Relaxed structures from a DFT study of the CsCl-type RuAl(110) / 11 atomic planes of N-terminated rock-salt TiN(111) / CsCl-type RuAl(110) junction

They can include metastable forms and reference structures, such as a clean host or a free molecule. Learned potentials proposed many of the starting structures, and made any amorphous part.

The stack (Al60N60Ru60Ti50), relaxed in r2SCAN under constraints:
230
Lattice="5.1723 0 0 0 14.7302 0 0 0 46" pbc="T T F"
Ru 1.724 1.228 6.5
Al 4.31 1.228 6.5
Ru 0 3.683 6.5
Al 2.586 3.683 6.5
Al 0.862 6.138 6.5
Ru 3.448 6.138 6.5
Ru 1.724 8.593 6.5
Al 4.31 8.593 6.5
Ru 0 11.048 6.5
Al 2.586 11.048 6.5
Al 0.862 13.503 6.5
Ru 3.448 13.503 6.5
Ru 0 0 8.602
Al 2.586 0 8.602
Al 0.862 2.455 8.602
Ru 3.448 2.455 8.602
Ru 1.724 4.91 8.602
Al 4.31 4.91 8.602
Ru 0 7.365 8.602
Al 2.586 7.365 8.602
Al 0.862 9.82 8.602
Ru 3.448 9.82 8.602
Ru 1.724 12.275 8.602
Al 4.31 12.275 8.602
Ru 1.707 1.222 10.694
Al 4.293 1.224 10.708
Al 2.574 3.678 10.711
Ru 5.16 3.682 10.672
Al 0.875 6.137 10.703
Ru 3.461 6.134 10.693
Ru 1.728 8.605 10.687
Al 4.319 8.588 10.698
Ru 0.01 11.045 10.692
Al 2.595 11.047 10.691
Al 0.856 13.505 10.716
Ru 3.448 13.496 10.678
Al 0.802 2.515 12.736
Al 2.582 7.417 12.73
Al 4.333 12.293 12.745
Ru 5.17 0.037 12.847
Ru 1.745 4.928 12.849
Al 4.336 4.865 12.757
Ru 0.016 7.363 12.841
Al 0.886 9.809 12.794
Ru 3.471 9.835 12.82
Ru 1.739 12.238 12.837
Al 2.614 14.665 12.754
Ru 3.389 2.425 12.862
Ru 1.604 1.239 14.776
Ru 3.478 6.104 14.79
Al 4.372 8.633 14.775
Al 2.576 10.984 14.837
Al 0.917 13.501 14.785
Al 2.547 3.683 14.944
Ru 5.112 3.686 14.882
Al 0.872 6.115 14.877
Al 4.189 1.243 14.991
Ru 1.816 8.541 15.014
Ru 5.164 11.071 15.013
Ru 3.528 13.439 14.95
N 3.785 2.758 16.417
N 3.612 11.602 16.409
N 1.221 4.235 16.489
N 1.097 7.173 16.527
N 3.641 8.636 16.531
N 1.163 10.121 16.472
N 1.106 13.074 16.621
N 3.845 14.668 16.553
N 1.103 1.319 16.662
N 3.735 5.698 16.667
Ti 4.567 13.093 17.538
Ti 2.025 14.565 17.475
Ti 2.045 2.761 17.639
Ti 4.64 4.237 17.583
Ti 2.016 5.712 17.612
Ti 4.574 7.183 17.618
Ti 4.574 10.132 17.571
Ti 1.984 8.65 17.679
Ti 1.969 11.568 17.678
Ti 4.627 1.298 17.77
N 2.867 1.287 18.908
N 0.306 2.785 18.92
N 2.887 4.238 18.906
N 0.284 5.716 18.912
N 2.846 7.193 18.918
N 0.254 8.67 18.896
N 2.859 10.132 18.895
N 0.258 11.602 18.869
N 2.871 13.087 18.878
N 0.295 14.538 18.919
Ti 1.185 1.302 20.139
Ti 3.75 2.787 20.14
Ti 1.136 4.237 20.117
Ti 3.713 5.718 20.135
Ti 1.127 7.188 20.141
Ti 3.722 8.682 20.104
Ti 1.129 10.136 20.136
Ti 3.747 11.585 20.1
Ti 1.137 13.092 20.095
Ti 3.705 14.548 20.121
N 2.007 11.61 21.341
N 4.591 13.074 21.344
N 2.008 14.541 21.348
N 4.597 1.289 21.351
N 2.013 2.774 21.36
N 4.595 4.253 21.359
N 2.002 5.722 21.355
N 4.588 7.193 21.353
N 2 8.663 21.359
N 4.59 10.136 21.357
Ti 2.865 1.285 22.576
Ti 0.273 2.775 22.587
Ti 2.868 4.246 22.58
Ti 0.294 5.71 22.576
Ti 2.879 7.202 22.579
Ti 0.272 8.669 22.59
Ti 2.872 10.136 22.587
Ti 0.287 11.607 22.579
Ti 2.867 13.078 22.574
Ti 0.3 14.548 22.574
N 1.149 1.294 23.805
N 3.733 2.767 23.805
N 1.144 4.236 23.806
N 3.727 5.712 23.803
N 1.146 7.197 23.809
N 3.738 8.675 23.814
N 1.154 10.14 23.813
N 3.742 11.603 23.815
N 1.156 13.077 23.799
N 3.74 14.553 23.797
Ti 4.603 1.296 25.026
Ti 2.02 2.762 25.026
Ti 4.603 4.248 25.047
Ti 1.996 5.704 25.025
Ti 4.555 7.182 25.023
Ti 2.043 8.673 25.036
Ti 4.619 13.085 25.01
Ti 2.016 14.539 25.038
Ti 4.625 10.122 25.065
Ti 2.001 11.625 25.05
N 2.883 1.286 26.248
N 0.274 2.767 26.248
N 0.257 5.699 26.239
N 0.282 8.684 26.248
N 2.888 13.088 26.246
N 2.85 4.248 26.257
N 2.888 7.202 26.262
N 2.883 10.133 26.282
N 0.316 11.608 26.293
N 0.308 14.547 26.251
Ti 1.121 7.196 27.376
Ti 1.147 1.297 27.533
Ti 3.716 2.77 27.534
Ti 3.771 11.647 27.482
Ti 3.751 14.563 27.479
Ti 1.093 4.237 27.568
Ti 3.699 5.721 27.553
Ti 1.157 13.089 27.577
Ti 3.73 8.654 27.687
Ti 1.192 10.144 27.675
N 1.987 2.788 28.501
N 4.67 7.169 28.499
N 4.617 1.282 28.64
N 4.502 4.234 28.646
N 1.918 8.549 28.561
N 4.644 10.19 28.629
N 4.613 13.118 28.644
N 2.159 11.667 28.662
N 2.075 14.544 28.654
N 1.938 5.709 28.779
Ru 0.517 11.771 30.027
Ru 3.812 14.599 30.128
Al 3.157 4.637 30.233
Al 1.461 7.05 30.238
Ru 2.244 2.204 30.31
Al 4.868 2.204 30.337
Ru 0.588 4.641 30.274
Ru 2.216 9.455 30.302
Al 3.101 12.031 30.337
Ru 4.062 7.069 30.362
Al 4.787 9.465 30.42
Al 1.241 14.363 30.357
Ru 0.498 0.915 32.321
Ru 3.954 3.378 32.324
Ru 2.287 5.848 32.342
Ru 3.943 10.775 32.333
Ru 2.198 13.193 32.298
Al 4.786 13.202 32.309
Al 3.095 0.896 32.435
Al 1.365 3.406 32.386
Al 4.873 5.8 32.416
Ru 0.533 8.26 32.382
Al 3.106 8.313 32.441
Al 1.348 10.751 32.384
Al 4.81 2.149 34.458
Ru 2.223 2.154 34.473
Ru 0.524 4.602 34.486
Al 3.112 4.604 34.464
Al 1.397 7.059 34.479
Ru 3.984 7.062 34.488
Ru 2.233 9.529 34.484
Al 4.823 9.521 34.462
Ru 0.498 11.982 34.453
Al 3.081 11.976 34.461
Al 1.369 14.428 34.459
Ru 3.956 14.409 34.461
Ru 0.512 0.924 36.562
Al 3.099 0.924 36.562
Al 1.374 3.379 36.562
Ru 3.961 3.379 36.562
Ru 2.236 5.834 36.562
Al 4.823 5.834 36.562
Ru 0.512 8.289 36.562
Al 3.099 8.289 36.562
Al 1.374 10.744 36.562
Ru 3.961 10.744 36.562
Ru 2.236 13.199 36.562
Al 4.823 13.199 36.562
Ru 2.236 2.152 38.664
Al 4.823 2.152 38.664
Ru 0.512 4.607 38.664
Al 3.099 4.607 38.664
Al 1.374 7.062 38.664
Ru 3.961 7.062 38.664
Ru 2.236 9.517 38.664
Al 4.823 9.517 38.664
Ru 0.512 11.972 38.664
Al 3.099 11.972 38.664
Al 1.374 14.427 38.664
Ru 3.961 14.427 38.664

The stack (Al60N60Ru60Ti50), relaxed in r2SCAN under constraints:
230
Lattice="5.1723 0 0 0 14.7302 0 0 0 46" pbc="T T F"
Ru 1.724 1.228 6.5
Al 4.31 1.228 6.5
Ru 0 3.683 6.5
Al 2.586 3.683 6.5
Al 0.862 6.138 6.5
Ru 3.448 6.138 6.5
Ru 1.724 8.593 6.5
Al 4.31 8.593 6.5
Ru 0 11.048 6.5
Al 2.586 11.048 6.5
Al 0.862 13.503 6.5
Ru 3.448 13.503 6.5
Ru 0 0 8.602
Al 2.586 0 8.602
Al 0.862 2.455 8.602
Ru 3.448 2.455 8.602
Ru 1.724 4.91 8.602
Al 4.31 4.91 8.602
Ru 0 7.365 8.602
Al 2.586 7.365 8.602
Al 0.862 9.82 8.602
Ru 3.448 9.82 8.602
Ru 1.724 12.275 8.602
Al 4.31 12.275 8.602
Ru 1.721 1.237 10.685
Al 4.315 1.219 10.693
Ru 0.024 3.674 10.686
Al 2.611 3.678 10.68
Al 0.863 6.149 10.717
Ru 3.457 6.143 10.701
Ru 1.736 8.586 10.73
Al 4.32 8.58 10.711
Al 2.549 11.066 10.684
Ru 5.133 11.056 10.651
Al 0.869 13.501 10.704
Ru 3.452 13.504 10.692
Al 2.554 0.047 12.735
Al 4.367 4.89 12.724
Al 0.78 9.913 12.653
Al 4.33 12.227 12.748
Al 0.88 2.425 12.802
Ru 3.464 2.451 12.806
Ru 1.771 4.871 12.809
Al 2.632 7.304 12.832
Ru 3.388 9.812 12.84
Ru 5.165 14.715 12.843
Ru 1.735 12.283 12.858
Ru 0.037 7.407 12.984
Al 4.321 1.231 14.791
Al 2.587 3.594 14.797
Al 0.989 5.972 14.814
Ru 3.454 13.473 14.765
Al 1.274 8.683 14.868
Ru 5.111 11.013 14.875
Al 0.843 13.485 14.904
Ru 1.78 1.161 15.029
Ru 0.017 3.617 15.002
Ru 3.641 5.978 14.994
Ru 3.828 8.571 15.039
Al 2.526 11.102 14.962
N 3.47 4.29 16.402
N 3.537 10.187 16.419
N 3.476 1.313 16.532
N 1.019 11.681 16.541
N 0.941 14.574 16.546
N 0.971 2.769 16.565
N 3.466 7.268 16.574
N 0.928 5.796 16.672
N 0.953 8.669 16.702
N 3.539 13.096 16.684
Ti 4.383 2.801 17.619
Ti 4.433 11.641 17.63
Ti 4.39 14.585 17.611
Ti 1.803 1.32 17.7
Ti 1.763 4.247 17.667
Ti 4.378 5.759 17.652
Ti 1.783 7.214 17.729
Ti 4.412 8.693 17.704
Ti 1.806 10.18 17.699
Ti 1.828 13.111 17.668
N 0.063 1.339 18.92
N 2.668 2.814 18.926
N 0.065 4.279 18.906
N 2.676 5.743 18.946
N 0.097 10.171 18.933
N 2.691 11.635 18.94
N 0.087 13.115 18.937
N 2.667 14.598 18.946
N 0.064 7.223 18.963
N 2.682 8.705 18.959
Ti 3.535 1.339 20.145
Ti 3.541 4.276 20.137
Ti 0.955 5.742 20.15
Ti 0.936 2.81 20.162
Ti 3.535 7.231 20.182
Ti 0.97 8.702 20.169
Ti 3.558 10.174 20.156
Ti 0.948 11.645 20.165
Ti 3.525 13.124 20.16
Ti 0.938 14.597 20.163
N 1.808 1.336 21.384
N 4.401 2.806 21.386
N 1.811 4.278 21.388
N 4.393 5.743 21.385
N 1.812 7.216 21.401
N 4.397 8.701 21.398
N 1.814 10.176 21.388
N 4.401 11.651 21.391
N 1.81 13.125 21.384
N 4.39 14.598 21.389
Ti 0.094 1.339 22.624
Ti 2.683 2.803 22.598
Ti 0.083 4.28 22.627
Ti 2.673 5.743 22.634
Ti 0.085 7.219 22.606
Ti 2.66 8.711 22.628
Ti 0.079 10.171 22.634
Ti 2.674 11.65 22.607
Ti 0.098 13.125 22.601
Ti 2.672 14.597 22.622
N 3.543 4.278 23.841
N 0.955 5.754 23.843
N 3.545 7.224 23.842
N 0.954 8.695 23.844
N 3.531 10.168 23.839
N 0.948 11.643 23.836
N 3.539 13.127 23.841
N 0.956 14.604 23.838
N 3.543 1.343 23.851
N 0.96 2.805 23.852
Ti 4.389 11.633 25.048
Ti 1.828 1.324 25.099
Ti 4.382 2.827 25.094
Ti 1.84 4.278 25.054
Ti 4.42 5.738 25.088
Ti 1.825 7.23 25.06
Ti 4.416 8.691 25.063
Ti 1.83 10.177 25.076
Ti 1.769 13.118 25.055
Ti 4.431 14.602 25.066
N 0.092 1.329 26.317
N 2.708 2.812 26.331
N 0.105 4.283 26.295
N 2.707 5.747 26.295
N 0.112 7.221 26.287
N 2.672 8.701 26.285
N 0.074 10.181 26.285
N 2.652 11.632 26.269
N 0.094 13.131 26.287
N 2.665 14.61 26.276
Ti 3.506 13.121 27.414
Ti 0.995 2.852 27.514
Ti 0.977 5.77 27.52
Ti 3.559 4.284 27.628
Ti 3.556 7.234 27.577
Ti 0.942 8.703 27.584
Ti 3.485 10.18 27.607
Ti 0.908 11.655 27.571
Ti 3.57 1.328 27.674
Ti 0.934 14.582 27.725
N 4.389 8.726 28.528
N 1.863 13.097 28.529
N 1.856 1.351 28.592
N 4.287 14.471 28.633
N 1.809 4.3 28.709
N 4.49 5.772 28.673
N 1.861 7.235 28.677
N 1.734 10.185 28.7
N 4.536 2.829 28.765
N 4.34 11.654 28.779
Ru 2.96 3.265 30.155
Ru 1.125 5.85 30.182
Al 3.945 13.127 30.209
Ru 4.62 0.899 30.267
Al 2.104 8.25 30.345
Al 0.42 10.683 30.263
Ru 3.024 10.69 30.307
Al 2.046 0.855 30.419
Al 0.374 3.38 30.37
Al 3.741 5.724 30.42
Ru 4.665 8.26 30.38
Ru 1.355 13.13 30.417
Ru 4.742 11.936 32.34
Ru 1.222 2.125 32.361
Al 3.8 2.076 32.446
Ru 4.656 4.532 32.371
Al 2.069 4.552 32.391
Ru 2.945 6.996 32.361
Ru 1.223 9.44 32.354
Al 3.805 9.49 32.427
Ru 2.966 14.327 32.36
Al 0.352 14.423 32.446
Al 0.374 6.957 32.469
Al 2.157 11.852 32.459
Al 2.104 0.86 34.481
Ru 4.684 0.868 34.517
Al 0.363 3.317 34.502
Ru 2.949 3.32 34.501
Ru 1.23 5.758 34.506
Al 3.814 5.774 34.499
Al 2.085 8.226 34.494
Ru 4.671 8.231 34.504
Al 0.388 10.687 34.486
Ru 2.976 10.68 34.521
Ru 1.255 13.142 34.504
Al 3.841 13.139 34.49
Ru 1.236 2.089 36.592
Al 3.822 2.089 36.592
Al 2.098 4.544 36.592
Ru 4.684 4.544 36.592
Al 0.374 6.999 36.592
Ru 2.96 6.999 36.592
Ru 1.236 9.454 36.592
Al 3.822 9.454 36.592
Al 2.098 11.909 36.592
Ru 4.684 11.909 36.592
Al 0.374 14.364 36.592
Ru 2.96 14.364 36.592
Al 2.098 0.861 38.694
Ru 4.684 0.861 38.694
Al 0.374 3.316 38.694
Ru 2.96 3.316 38.694
Ru 1.236 5.771 38.694
Al 3.822 5.771 38.694
Al 2.098 8.226 38.694
Ru 4.684 8.226 38.694
Al 0.374 10.682 38.694
Ru 2.96 10.682 38.694
Ru 1.236 13.137 38.694
Al 3.822 13.137 38.694

The stack (Al59N60Ru59Ti50), relaxed in r2SCAN under constraints:
228
Lattice="5.1723 0 0 0 14.7302 0 0 0 46" pbc="T T F"
Ru 1.724 1.228 6.5
Al 4.31 1.228 6.5
Ru 0 3.683 6.5
Al 2.586 3.683 6.5
Al 0.862 6.138 6.5
Ru 3.448 6.138 6.5
Ru 1.724 8.593 6.5
Al 4.31 8.593 6.5
Ru 0 11.048 6.5
Al 2.586 11.048 6.5
Al 0.862 13.503 6.5
Ru 3.448 13.503 6.5
Ru 0 0 8.602
Al 2.586 0 8.602
Al 0.862 2.455 8.602
Ru 3.448 2.455 8.602
Ru 1.724 4.91 8.602
Al 4.31 4.91 8.602
Ru 0 7.365 8.602
Al 2.586 7.365 8.602
Al 0.862 9.82 8.602
Ru 3.448 9.82 8.602
Ru 1.724 12.275 8.602
Al 4.31 12.275 8.602
Ru 1.701 1.226 10.678
Al 4.287 1.23 10.688
Al 2.571 3.683 10.7
Ru 5.157 3.688 10.677
Al 0.875 6.14 10.704
Ru 3.462 6.134 10.691
Ru 1.73 8.61 10.702
Al 4.317 8.591 10.703
Ru 0.015 11.038 10.709
Al 2.604 11.043 10.701
Al 0.861 13.498 10.703
Ru 3.452 13.49 10.679
Al 0.806 2.496 12.743
Al 2.593 7.392 12.727
Al 2.585 14.699 12.724
Ru 5.155 0.031 12.789
Ru 3.394 2.44 12.826
Ru 1.729 4.913 12.836
Al 4.317 4.884 12.783
Ru 0.017 7.373 12.84
Ru 1.744 12.242 12.831
Al 4.339 12.269 12.777
Al 0.902 9.816 12.851
Ru 3.489 9.826 12.861
Al 0.902 13.546 14.747
Ru 1.614 1.221 14.787
Al 0.819 6.087 14.825
Al 4.447 8.656 14.802
Al 2.591 10.985 14.829
Al 4.207 1.236 14.933
Ru 5.095 3.646 14.895
Al 2.524 3.659 14.924
Ru 3.443 6.09 14.862
Ru 3.474 13.553 14.867
Ru 1.878 8.424 15.033
Ru 0.004 11.232 15.128
N 3.773 2.581 16.398
N 1.205 4.053 16.513
N 1.086 7.009 16.522
N 3.628 8.476 16.51
N 1.094 9.909 16.517
N 3.546 11.357 16.498
N 1.063 12.834 16.538
N 3.79 14.476 16.599
N 1.048 1.122 16.664
N 3.724 5.5 16.665
Ti 4.517 12.881 17.491
Ti 1.979 14.367 17.483
Ti 2.016 2.569 17.607
Ti 4.618 4.051 17.599
Ti 1.993 5.522 17.623
Ti 4.558 6.995 17.632
Ti 4.55 9.936 17.584
Ti 1.955 8.459 17.684
Ti 1.936 11.374 17.686
Ti 4.59 1.098 17.783
N 2.822 1.09 18.904
N 0.28 2.593 18.927
N 2.858 4.044 18.908
N 0.263 5.526 18.916
N 2.825 7.006 18.912
N 0.227 8.474 18.913
N 2.818 9.933 18.918
N 0.219 11.414 18.87
N 2.825 12.89 18.881
N 0.255 14.338 18.916
Ti 1.149 1.11 20.141
Ti 3.71 2.587 20.138
Ti 1.106 4.045 20.118
Ti 3.689 5.531 20.137
Ti 1.112 6.994 20.14
Ti 3.693 8.483 20.122
Ti 3.708 11.397 20.112
Ti 1.087 12.896 20.097
Ti 3.665 14.348 20.128
Ti 1.084 9.94 20.155
N 4.561 1.094 21.351
N 1.981 2.579 21.358
N 4.567 4.056 21.357
N 1.977 5.528 21.358
N 4.558 7 21.359
N 1.972 8.469 21.365
N 4.555 9.945 21.366
N 1.966 11.418 21.351
N 4.553 12.88 21.351
N 1.971 14.346 21.35
Ti 2.834 1.094 22.582
Ti 0.245 2.577 22.583
Ti 2.84 4.051 22.572
Ti 0.264 5.518 22.578
Ti 2.84 7.004 22.599
Ti 0.24 8.475 22.594
Ti 2.845 9.943 22.582
Ti 0.248 11.416 22.591
Ti 2.832 12.883 22.584
Ti 0.263 14.354 22.569
N 1.113 1.097 23.804
N 3.703 2.575 23.801
N 1.118 4.046 23.805
N 3.702 5.52 23.805
N 1.117 7.002 23.815
N 3.703 8.478 23.823
N 1.122 9.946 23.82
N 3.703 11.411 23.823
N 1.114 12.883 23.809
N 3.7 14.355 23.806
Ti 4.565 1.092 25.023
Ti 1.988 2.564 25.016
Ti 4.568 4.052 25.033
Ti 1.973 5.516 25.04
Ti 4.561 6.99 25.027
Ti 1.996 8.473 25.045
Ti 4.583 12.889 25.032
Ti 1.963 14.341 25.046
Ti 4.577 9.936 25.067
Ti 1.969 11.431 25.063
N 2.841 1.1 26.23
N 0.248 2.575 26.234
N 2.828 4.052 26.244
N 2.847 6.996 26.25
N 0.272 8.479 26.245
N 0.24 5.513 26.259
N 2.844 9.95 26.281
N 0.28 11.424 26.301
N 2.84 12.898 26.265
N 0.257 14.343 26.273
Ti 1.104 1.108 27.515
Ti 3.682 2.588 27.523
Ti 1.102 7 27.495
Ti 3.74 11.436 27.516
Ti 3.687 14.37 27.484
Ti 1.084 4.052 27.554
Ti 3.686 5.525 27.555
Ti 3.693 8.478 27.582
Ti 1.185 9.979 27.667
Ti 1.075 12.874 27.652
N 1.966 2.572 28.473
N 4.595 7.017 28.502
N 4.586 1.125 28.611
N 1.974 8.444 28.612
N 4.602 9.956 28.562
N 4.511 3.999 28.686
N 1.983 5.49 28.685
N 2.061 11.457 28.663
N 4.493 12.903 28.721
N 2.008 14.365 28.652
Ru 3.766 14.581 30.104
Al 4.742 2.295 30.199
Al 3.077 4.682 30.225
Ru 0.553 4.802 30.227
Ru 1.47 7.4 30.21
Al 3.13 12.057 30.166
Ru 2.131 2.286 30.38
Ru 4.007 7.086 30.353
Al 4.667 9.589 30.355
Al 1.198 14.411 30.353
Ru 0.438 1.019 32.254
Ru 3.889 3.472 32.271
Ru 2.197 5.99 32.295
Ru 0.441 8.352 32.296
Al 2.995 8.452 32.328
Ru 3.915 10.858 32.265
Ru 2.191 13.21 32.257
Al 4.757 13.308 32.294
Al 3.044 0.943 32.377
Al 1.285 3.552 32.364
Al 4.789 5.871 32.399
Al 1.313 10.819 32.351
Ru 2.173 2.241 34.415
Al 4.76 2.245 34.412
Ru 0.469 4.706 34.447
Al 3.055 4.692 34.437
Al 1.323 7.158 34.448
Ru 3.905 7.168 34.42
Ru 2.164 9.611 34.416
Ru 0.445 12.076 34.41
Al 3.027 12.062 34.448
Al 1.314 14.516 34.395
Ru 3.908 14.512 34.434
Al 4.756 9.626 34.454
Ru 0.454 1.02 36.519
Al 3.04 1.02 36.519
Al 1.316 3.475 36.519
Ru 3.902 3.475 36.519
Ru 2.178 5.93 36.519
Al 4.764 5.93 36.519
Ru 0.454 8.385 36.519
Al 3.04 8.385 36.519
Al 1.316 10.84 36.519
Ru 3.902 10.84 36.519
Ru 2.178 13.295 36.519
Al 4.764 13.295 36.519
Ru 2.178 2.247 38.621
Al 4.764 2.247 38.621
Ru 0.454 4.702 38.621
Al 3.04 4.702 38.621
Al 1.316 7.157 38.621
Ru 3.902 7.157 38.621
Ru 2.178 9.612 38.621
Al 4.764 9.612 38.621
Ru 0.454 12.067 38.621
Al 3.04 12.067 38.621
Al 1.316 14.522 38.621
Ru 3.902 14.522 38.621

The stack (Al59N60Ru59Ti50), relaxed in r2SCAN under constraints:
228
Lattice="5.1723 0 0 0 14.7302 0 0 0 46" pbc="T T F"
Ru 1.724 1.228 6.5
Al 4.31 1.228 6.5
Ru 0 3.683 6.5
Al 2.586 3.683 6.5
Al 0.862 6.138 6.5
Ru 3.448 6.138 6.5
Ru 1.724 8.593 6.5
Al 4.31 8.593 6.5
Ru 0 11.048 6.5
Al 2.586 11.048 6.5
Al 0.862 13.503 6.5
Ru 3.448 13.503 6.5
Ru 0 0 8.602
Al 2.586 0 8.602
Al 0.862 2.455 8.602
Ru 3.448 2.455 8.602
Ru 1.724 4.91 8.602
Al 4.31 4.91 8.602
Ru 0 7.365 8.602
Al 2.586 7.365 8.602
Al 0.862 9.82 8.602
Ru 3.448 9.82 8.602
Ru 1.724 12.275 8.602
Al 4.31 12.275 8.602
Ru 1.728 1.232 10.687
Al 4.314 1.223 10.706
Al 2.593 3.659 10.708
Ru 5.168 3.679 10.714
Al 0.873 6.116 10.698
Ru 3.463 6.103 10.665
Ru 1.729 8.599 10.676
Al 4.322 8.58 10.686
Al 2.572 11.073 10.694
Ru 5.16 11.07 10.671
Ru 3.431 13.505 10.716
Al 0.829 13.552 10.719
Al 2.541 0.014 12.723
Al 0.96 2.422 12.74
Al 2.635 7.289 12.654
Al 0.838 9.899 12.707
Al 4.296 4.904 12.805
Ru 0.032 7.329 12.805
Ru 3.453 9.841 12.773
Al 4.298 12.298 12.777
Ru 3.543 2.427 12.897
Ru 1.724 4.818 12.876
Ru 1.666 12.352 12.865
Ru 5.102 0.09 12.997
Ru 1.749 8.498 14.655
Al 4.341 8.576 14.698
Al 2.683 11.089 14.67
Al 0.737 5.975 14.872
Ru 3.347 6.208 14.876
Al 2.738 3.648 14.971
Al 0.572 13.524 14.951
Ru 0.143 10.893 15.061
Ru 2.871 0.749 15.166
Ru 0.059 2.208 15.158
N 4.564 0.661 16.242
N 1.919 2.282 16.184
N 4.392 3.711 16.286
N 1.919 5.147 16.25
N 4.606 12.545 16.308
N 1.9 13.927 16.296
N 4.652 6.576 16.404
N 4.495 9.484 16.41
N 1.983 11.04 16.397
N 1.935 8.042 16.523
Ti 3.677 13.926 17.345
Ti 1.105 0.733 17.362
Ti 3.661 2.164 17.413
Ti 0.991 3.673 17.37
Ti 3.643 5.108 17.41
Ti 1.109 9.547 17.377
Ti 3.732 11.038 17.434
Ti 3.663 8.047 17.484
Ti 1.128 12.511 17.524
Ti 1.055 6.617 17.594
N 2.77 0.713 18.639
N 0.182 2.196 18.642
N 2.766 3.649 18.7
N 0.206 5.095 18.722
N 2.821 6.584 18.732
N 2.813 9.561 18.742
N 0.229 11.028 18.691
N 2.839 12.523 18.693
N 0.21 13.996 18.69
N 0.225 8.087 18.773
Ti 4.494 0.719 19.894
Ti 1.894 2.187 19.911
Ti 4.528 3.661 19.938
Ti 4.563 9.558 19.941
Ti 1.925 11.036 19.937
Ti 4.499 12.508 19.946
Ti 1.951 13.995 19.935
Ti 1.947 5.128 19.963
Ti 4.502 6.577 19.972
Ti 1.957 8.069 19.992
N 1.06 0.726 21.138
N 3.642 2.183 21.144
N 1.052 3.65 21.16
N 3.65 5.121 21.182
N 1.081 6.597 21.186
N 3.669 8.078 21.182
N 1.083 9.559 21.179
N 3.676 11.026 21.163
N 1.08 12.503 21.157
N 3.653 13.988 21.158
Ti 0.213 13.983 22.339
Ti 2.791 0.717 22.39
Ti 0.203 2.177 22.397
Ti 2.77 3.655 22.362
Ti 0.2 5.125 22.397
Ti 2.803 6.594 22.438
Ti 0.205 8.073 22.385
Ti 2.799 9.564 22.376
Ti 0.227 11.028 22.418
Ti 2.813 12.499 22.385
N 4.509 0.709 23.605
N 1.919 2.186 23.604
N 4.5 3.66 23.626
N 1.919 5.123 23.632
N 4.517 6.594 23.628
N 1.935 8.077 23.626
N 4.526 9.561 23.618
N 1.945 11.038 23.614
N 4.522 12.507 23.61
N 1.921 13.976 23.61
Ti 1.047 0.731 24.846
Ti 3.618 2.185 24.821
Ti 3.7 8.092 24.84
Ti 1.085 9.569 24.838
Ti 1.061 12.511 24.836
Ti 3.658 13.974 24.834
Ti 1.086 3.642 24.866
Ti 3.625 5.142 24.883
Ti 1.025 6.593 24.856
Ti 3.638 11.024 24.854
N 2.768 0.72 26.058
N 0.185 2.18 26.055
N 2.758 3.659 26.11
N 0.194 5.136 26.098
N 2.797 6.586 26.059
N 0.193 8.066 26.076
N 2.823 9.573 26.052
N 0.227 11.021 26.062
N 2.805 12.503 26.057
N 0.195 13.983 26.062
Ti 1.957 8.075 27.187
Ti 4.5 0.703 27.293
Ti 4.475 3.62 27.284
Ti 4.535 12.499 27.34
Ti 1.928 13.97 27.335
Ti 1.923 2.179 27.39
Ti 4.557 9.547 27.365
Ti 1.993 11.03 27.38
Ti 1.884 5.122 27.49
Ti 4.519 6.612 27.508
N 3.584 8.101 28.309
N 1.092 12.479 28.308
N 3.605 5.078 28.442
N 1.16 6.72 28.373
N 3.631 13.985 28.45
N 1.002 0.723 28.466
N 3.636 2.148 28.46
N 0.915 3.598 28.472
N 3.75 11.036 28.459
N 1.14 9.561 28.585
Ru 2.554 3.502 29.838
Ru 4.436 0.666 29.939
Al 1.603 8.22 30.049
Al 5.083 10.639 30.044
Al 5.138 3.235 30.142
Ru 0.853 5.816 30.114
Ru 2.48 10.628 30.082
Ru 0.825 13.07 30.114
Al 3.371 13.066 30.147
Al 1.836 0.913 30.166
Al 3.455 5.807 30.232
Ru 4.176 8.204 30.179
Ru 0.872 2.078 32.106
Al 3.457 2.068 32.12
Ru 4.299 4.495 32.141
Ru 4.286 11.894 32.135
Ru 2.572 14.356 32.13
Al 1.722 4.52 32.193
Ru 2.536 7.012 32.192
Ru 0.78 9.423 32.15
Al 3.366 9.474 32.229
Al 1.702 11.867 32.192
Al 5.147 14.373 32.247
Al 5.136 6.957 32.251
Al 1.699 0.843 34.267
Ru 4.285 0.863 34.27
Ru 2.571 3.289 34.262
Al 5.161 3.295 34.269
Ru 0.836 5.742 34.293
Al 3.418 5.749 34.27
Al 1.671 8.213 34.287
Ru 4.256 8.209 34.296
Ru 2.543 10.67 34.295
Al 5.128 10.666 34.273
Ru 0.846 13.116 34.282
Al 3.431 13.123 34.266
Ru 0.832 2.072 36.369
Al 3.418 2.072 36.369
Al 1.694 4.528 36.369
Ru 4.28 4.528 36.369
Ru 2.556 6.983 36.369
Al 5.142 6.983 36.369
Ru 0.832 9.438 36.369
Al 3.418 9.438 36.369
Al 1.694 11.893 36.369
Ru 4.28 11.893 36.369
Ru 2.556 14.348 36.369
Al 5.142 14.348 36.369
Al 1.694 0.845 38.472
Ru 4.28 0.845 38.472
Ru 2.556 3.3 38.472
Al 5.142 3.3 38.472
Ru 0.832 5.755 38.472
Al 3.418 5.755 38.472
Al 1.694 8.21 38.472
Ru 4.28 8.21 38.472
Ru 2.556 10.665 38.472
Al 5.142 10.665 38.472
Ru 0.832 13.12 38.472
Al 3.418 13.12 38.472
